Relaxed point defects in SeK2 (Pnma)

Each is one defect in a periodic cell, named by the atoms that it adds and removes. Nearby atoms may have rearranged, and its site needn't be the most stable one. Unless it was free, the lattice is the bulk crystal's, which may come from another functional.

As in place of one Se atom (AsK32Se15, charge +1), relaxed in r2SCAN:
48
Lattice="-8.2354 0 9.8634 -8.2354 0 -9.8634 -8.2354 -10.0671 0" pbc="T T T"
K -11.164 -3.846 -9.207
As -14.909 -8.806 -8.462
K -8.474 -1.622 -8.241
Se -16.935 -8.809 -6.882
K -12.631 -6.014 -6.548
Se -10.33 -3.62 -6.064
K -14.201 -8.809 -5.362
K -17.543 -6.547 -4.391
K -9.311 -1.003 -4.389
K -9.52 -6.206 -4.251
Se -14.4 -6.164 -3.643
Se -6.166 -1.388 -3.643
K -12.116 -3.603 -3.179
K -20.558 -8.809 -2.937
K -11.945 -8.808 -2.927
K -16.303 -3.985 -1.746
K -8.068 -3.562 -1.745
K -16.246 -8.808 -1.557
Se -18.697 -6.441 -1.175
Se -10.267 -6.212 -1.165
Se -10.461 -1.108 -1.176
K -13.46 -6.327 -0.66
K -13.866 -1.316 -0.66
K -5.221 -1.223 -0.659
K -10.899 -8.807 0.698
K -11.165 -3.703 0.658
K -19.744 -8.809 0.846
Se -14.418 -3.908 1.178
Se -6.18 -3.64 1.18
Se -14.243 -8.809 1.27
K -8.476 -5.925 1.624
K -16.736 -6.379 1.674
K -8.502 -1.173 1.674
K -12.795 -6.14 3.119
K -4.556 -1.406 3.119
K -12.63 -1.535 3.315
Se -10.329 -3.93 3.8
Se -18.739 -8.809 3.875
K -15.422 -8.809 4.25
K -15.335 -3.785 4.293
K -7.098 -3.766 4.293
K -9.518 -1.344 5.612
Se -14.449 -6.354 6.03
Se -6.214 -1.198 6.031
K -12.117 -3.949 6.683
K -16.365 -8.807 8.085
Se -10.266 -1.334 8.698
K -13.866 -6.233 9.202

As in place of one Se atom (AsK32Se15, charge +3), relaxed in r2SCAN:
48
Lattice="-8.2354 0 9.8634 -8.2354 0 -9.8634 -8.2354 -10.0671 0" pbc="T T T"
K -11.116 -3.799 -9.125
K -8.636 -1.512 -8.006
K -12.482 -5.997 -6.559
Se -18.19 -8.822 -6.17
Se -10.154 -3.743 -6.086
K -14.875 -8.908 -5.603
K -9.929 -6.374 -4.356
K -17.507 -6.385 -4.154
K -9.305 -1.269 -4.247
Se -14.264 -6.32 -3.811
Se -6.082 -1.372 -3.706
K -12.051 -3.643 -3.266
K -20.107 -8.963 -3.228
K -12.157 -8.974 -3.136
K -16.058 -8.862 -1.817
K -16.209 -3.74 -1.686
K -7.813 -3.376 -1.659
Se -10.629 -6.368 -1.325
Se -18.509 -6.278 -1.163
Se -10.268 -1.23 -1.168
As -8.245 -6.442 -0.968
K -13.759 -6.227 -0.67
K -13.425 -1.28 -0.72
K -5.262 -1.23 -0.546
K -10.983 -8.866 0.66
K -18.483 -8.799 0.724
K -11.007 -3.785 0.671
Se -14.447 -8.733 1.232
Se -14.304 -3.635 1.238
Se -6.036 -3.791 1.335
K -16.621 -5.992 1.677
K -8.35 -1.444 1.781
K -8.432 -6.063 2.164
K -12.382 -6.456 3.024
K -4.298 -1.206 3.239
K -12.479 -1.647 3.374
Se -18.868 -8.962 3.794
Se -10.267 -3.955 3.853
K -15.51 -8.779 4.247
K -15.186 -3.947 4.418
K -6.962 -3.738 4.393
K -9.535 -1.37 5.56
Se -6.119 -1.176 6.062
Se -15.222 -6.444 6.734
K -11.93 -3.739 6.834
K -16.318 -9.393 7.799
Se -10.292 -1.38 8.736
K -13.397 -6.289 9.366

As in place of one Se atom (AsK32Se15, charge +2, atomic moments summing to 0.5 μB), relaxed in r2SCAN:
48
Lattice="-8.2354 0 9.8634 -8.2354 0 -9.8634 -8.2354 -10.0671 0" pbc="T T T"
K -11.221 -3.787 -9.242
K -8.701 -1.435 -8.084
K -12.693 -5.806 -6.511
Se -18.414 -8.799 -6.177
Se -10.251 -3.725 -6.124
K -15.119 -8.746 -5.607
K -17.629 -6.272 -4.252
K -9.657 -6.276 -4.267
K -9.325 -1.259 -4.294
Se -6.106 -1.271 -3.838
Se -14.424 -6.207 -3.737
K -20.277 -8.802 -3.283
K -12.142 -3.651 -3.158
K -12.288 -8.765 -3.077
K -16.101 -8.796 -2.038
K -8 -3.979 -1.76
K -16.225 -3.608 -1.76
Se -10.209 -1.42 -1.285
Se -18.542 -6.25 -1.238
Se -10.352 -6.409 -1.128
Se -2.146 -1.208 -1.136
K -13.667 -6.223 -0.654
K -5.47 -1.335 -0.71
K -13.357 -1.08 -0.632
K -18.208 -8.888 0.496
K -11.19 -3.823 0.609
K -11.379 -8.837 0.708
Se -14.739 -8.818 1.042
Se -6.198 -3.929 1.141
Se -14.423 -3.603 1.122
K -16.697 -5.935 1.569
K -8.436 -1.641 1.582
K -8.671 -6.153 1.806
As -21.096 -8.738 1.917
K -12.634 -1.69 3.237
K -12.552 -6.28 3.305
K -4.317 -1.279 3.3
Se -19.306 -8.752 3.536
Se -10.267 -3.817 3.741
K -15.25 -8.807 4.152
K -15.259 -3.828 4.279
K -7.059 -3.691 4.306
K -9.707 -1.242 5.588
Se -14.547 -6.395 6.121
Se -6.32 -1.138 6.137
K -12.153 -3.872 6.704
K -16.409 -8.848 7.964
K -13.471 -6.473 9.245

As in place of one Se atom (AsK64Se31, charge -1), relaxed in r2SCAN:
96
Lattice="8.2354 -10.0671 9.8634 -8.2354 -10.0671 9.8634 8.2354 -10.0671 -9.8634" pbc="T T T"
K 8.095 -11.326 -8.224
Se 6.166 -13.857 -6.036
Se 6.014 -8.807 -5.955
K 9.454 -13.797 -5.662
K 6.967 -11.333 -4.209
K 4.306 -13.857 -3.2
K 4.292 -8.805 -3.149
K 8.443 -13.82 -1.716
Se 6.214 -16.33 -1.119
Se 6.166 -11.322 -1.093
K 2.901 -16.344 -0.691
K 11.108 -16.349 -0.725
K 2.897 -11.293 -0.715
K 2.899 -6.325 -0.714
K 5.347 -18.872 0.726
K 13.67 -18.878 0.744
K 5.315 -13.86 0.741
K 5.326 -8.809 0.742
Se 10.334 -18.877 1.102
Se 2.042 -13.756 1.108
Se 10.293 -13.834 1.133
Se 2.04 -8.81 1.134
Se 2.046 -3.863 1.108
As 2.079 -18.876 1.15
K -0.145 -16.367 1.64
K 8.017 -21.362 1.732
K 8.018 -16.387 1.736
K -0.226 -11.322 1.739
K 8.01 -11.328 1.735
K -0.224 -6.299 1.739
K 12.131 -21.413 3.215
K 3.857 -21.251 3.2
K 3.852 -16.501 3.193
K 12.13 -16.333 3.217
K 3.882 -11.343 3.206
K 3.881 -6.273 3.21
Se 6.157 -23.903 3.827
Se 6.303 -18.874 3.84
Se -2.072 -13.823 3.829
Se 6.157 -13.847 3.826
Se -2.088 -8.806 3.845
Se 6.171 -8.809 3.823
K 9.424 -23.893 4.211
K 1.078 -18.876 4.204
K 9.559 -18.873 4.224
K 1.216 -13.888 4.2
K 9.426 -13.855 4.212
K 1.205 -8.81 4.227
K 7.01 -21.398 5.667
K 7.009 -16.35 5.668
K -1.268 -16.349 5.655
K -1.232 -11.323 5.661
K 7.001 -11.327 5.659
K -1.23 -6.292 5.661
Se 2.045 -11.338 6.034
Se 2.045 -6.279 6.033
Se 2.013 -21.379 6.097
Se 10.278 -21.41 6.072
Se 2.013 -16.372 6.096
Se 10.278 -16.336 6.074
K 4.303 -23.888 6.643
K 4.297 -18.873 6.598
K 4.299 -13.863 6.64
K -3.925 -13.822 6.669
K 4.33 -8.807 6.676
K -3.969 -8.805 6.766
K 0.203 -18.872 8.134
K 8.441 -23.908 8.152
K 8.408 -18.879 8.156
K 0.211 -13.864 8.152
K 8.441 -13.845 8.155
K 0.206 -8.809 8.154
Se 6.117 -26.393 8.719
Se -2.02 -11.351 8.745
Se 6.119 -11.36 8.718
Se 6.152 -21.38 8.766
Se -2.068 -16.361 8.772
Se 6.152 -16.372 8.767
K 2.875 -11.337 9.139
K 2.885 -21.383 9.169
K 2.885 -16.37 9.168
K -5.333 -11.337 9.172
K 5.339 -23.909 10.598
K 5.312 -18.876 10.612
K -2.915 -13.823 10.604
K 5.339 -13.842 10.597
Se 2.039 -18.877 11.009
Se 2.058 -13.851 10.997
K -0.223 -16.364 11.601
K 3.889 -21.395 13.104
K 3.889 -16.345 13.102
K 1.218 -18.875 14.115
K -1.236 -16.357 15.521
Se 2.038 -21.425 15.899
Se 2.036 -16.323 15.898
K 0.234 -18.874 18.061

As in place of one Se atom (AsK64Se31, atomic moments summing to 0.4 μB), relaxed in r2SCAN:
96
Lattice="8.2354 -10.0671 9.8634 -8.2354 -10.0671 9.8634 8.2354 -10.0671 -9.8634" pbc="T T T"
K 8.033 -11.424 -8.108
Se 6.189 -13.842 -6.051
Se 6.196 -8.809 -6.049
K 9.47 -13.86 -5.633
K 7.019 -11.331 -4.204
K 4.329 -13.835 -3.226
K 4.336 -8.809 -3.224
K 8.455 -13.84 -1.71
Se 6.168 -16.355 -1.113
Se 6.177 -11.321 -1.115
K 11.159 -16.365 -0.72
K 2.88 -16.284 -0.742
K 2.905 -11.303 -0.722
K 2.904 -6.313 -0.72
K 5.322 -18.873 0.695
K 13.619 -18.874 0.72
K 5.34 -13.833 0.73
K 5.343 -8.807 0.731
Se 10.32 -18.875 1.113
Se 10.31 -13.852 1.117
Se 2.064 -13.786 1.129
Se 2.065 -8.809 1.125
Se 2.065 -3.829 1.13
As 2.071 -18.875 1.163
K 8.033 -21.39 1.706
K 8.031 -16.359 1.706
K -0.209 -11.305 1.722
K 8.035 -11.329 1.716
K -0.203 -6.312 1.727
K -0.201 -16.266 1.753
K 3.892 -21.426 3.24
K 12.148 -21.384 3.212
K 12.148 -16.369 3.212
K 3.885 -16.323 3.239
K 3.905 -11.323 3.216
K 3.905 -6.293 3.216
Se 6.185 -23.91 3.819
Se 6.17 -18.875 3.786
Se -2.047 -13.843 3.812
Se 6.183 -13.841 3.82
Se -2.055 -8.809 3.82
Se 6.187 -8.809 3.823
K 9.452 -23.897 4.206
K 9.452 -18.876 4.2
K 9.451 -13.854 4.205
K 1.235 -13.822 4.231
K 1.227 -8.808 4.221
K 1.212 -18.875 4.31
K 7.006 -21.387 5.648
K 7.005 -16.366 5.648
K 7.018 -11.336 5.649
K -1.216 -16.354 5.659
K -1.225 -11.322 5.661
K -1.224 -6.296 5.661
Se 10.29 -21.384 6.045
Se 10.29 -16.368 6.045
Se 2.055 -21.417 6.086
Se 2.054 -16.333 6.086
Se 2.058 -11.316 6.064
Se 2.058 -6.299 6.064
K 4.324 -18.875 6.644
K -3.908 -13.849 6.636
K 4.331 -8.807 6.648
K 4.341 -23.913 6.653
K 4.337 -13.835 6.659
K -3.929 -8.806 6.665
K 8.447 -23.882 8.143
K 8.451 -13.871 8.145
K 0.217 -8.808 8.147
K 0.218 -18.876 8.171
K 8.448 -18.876 8.152
K 0.219 -13.843 8.153
Se 6.178 -21.386 8.75
Se -2.059 -16.361 8.748
Se 6.207 -26.42 8.755
Se 6.179 -16.363 8.75
Se -2.069 -11.326 8.751
Se 6.208 -11.33 8.756
K -5.359 -11.397 9.123
K 2.924 -11.319 9.144
K 2.91 -21.395 9.158
K 2.91 -16.356 9.158
K 5.345 -23.9 10.579
K 5.343 -18.874 10.583
K -2.897 -13.847 10.594
K 5.345 -13.847 10.58
Se 2.073 -18.876 10.983
Se 2.075 -13.832 10.981
K -0.2 -16.355 11.578
K 3.909 -21.395 13.082
K 3.909 -16.36 13.083
K 1.228 -18.875 14.062
K -1.217 -16.35 15.512
Se 2.053 -21.403 15.891
Se 2.053 -16.348 15.891
K 0.247 -18.878 17.94
